Relaxed surfaces of CoMnFe (I4mm)

Miller indices refer to the conventional cell with roughly a = 2.9 Å, c = 8.8 Å. A slab's termination, or an adsorbate's site, needn't be the most stable one. Unless it was free, the lattice is the bulk crystal's, which may come from another functional.

A (001) slab (4 Co, 4 Fe and 4 Mn atoms, net moment 32.7 μB), relaxed in r2SCAN with the first 6 atoms held:
12
Lattice="2.8697 0 0 0 2.8697 0 0 0 30.4221" pbc="T T F"
Mn 1.435 1.435 11.589
Co 0 0 13.089
Fe 1.435 1.435 14.384
Mn 0 0 16.038
Co 1.435 1.435 17.538
Fe 0 0 18.833
Mn 0 0 7.151
Co 1.435 1.435 8.647
Fe 0 0 9.963
Mn 1.435 1.435 20.447
Co 0 0 22.002
Fe 1.435 1.435 23.243

A (110) slab (6 Co, 6 Fe and 6 Mn atoms, net moment 48.8 μB), relaxed in r2SCAN:
18
Lattice="4.0583 0 0 -2.0292 4.4489 0 0 0 24.4259" pbc="T T F"
Mn 0 3.013 7.1
Co 0 0.059 7.236
Fe 2.029 1.308 7.244
Co 2.029 0.028 9.191
Fe 0 1.362 9.175
Mn 2.029 3.005 9.173
Co 0 0.045 11.201
Fe 2.029 1.35 11.198
Mn 0 2.99 11.21
Co 2.029 0.045 13.225
Fe 0 1.35 13.227
Mn 2.029 2.99 13.216
Co 0 0.028 15.235
Fe 2.029 1.362 15.251
Mn 0 3.005 15.253
Co 2.029 0.059 17.19
Fe 0 1.308 17.182
Mn 2.029 3.013 17.326

A (103) slab (6 Co, 6 Fe and 6 Mn atoms, net moment 49.1 μB), relaxed in r2SCAN with the first 6 atoms held:
18
Lattice="2.8697 0 0 -1.4348 6.1905 0 0 0 24.7226" pbc="T T F"
Fe 0 0.171 11.265
Mn 1.435 2.357 11.383
Co 0 4.434 11.396
Fe 1.435 4.366 13.327
Mn 1.435 0.362 13.446
Co 0 2.438 13.458
Fe 0 4.072 7.21
Mn 0 0.146 7.258
Co 1.435 2.261 7.335
Fe 0 2.18 9.224
Co 1.435 0.234 9.32
Mn 1.435 4.351 9.319
Fe 1.435 2.372 15.418
Co 0 0.429 15.481
Mn 0 4.54 15.522
Fe 1.435 0.381 17.361
Co 1.435 4.706 17.541
Mn 0 2.592 17.59

A (105) slab (7 Co, 7 Fe and 7 Mn atoms, net moment 58.1 μB), relaxed in r2SCAN with the first 7 atoms held:
21
Lattice="2.8697 0 0 -1.4348 8.4417 0 0 0 24.2175" pbc="T T F"
Co 0 7.153 10.684
Fe 0 0.613 11.028
Mn 1.435 2.704 11.677
Co 0 4.715 12.196
Fe 1.435 6.616 12.54
Mn 1.435 0.266 13.189
Co 0 2.276 13.708
Mn 0 1.502 7.172
Co 1.435 3.554 7.698
Fe 0 5.354 8.036
Mn 1.435 7.553 8.654
Co 1.435 1.126 9.16
Fe 0 3.055 9.545
Mn 1.435 5.138 10.158
Fe 1.435 4.179 14.089
Mn 0 6.27 14.707
Co 1.435 8.308 15.189
Fe 1.435 1.75 15.54
Mn 0 3.886 16.263
Co 1.435 5.994 16.699
Fe 0 7.823 17.003
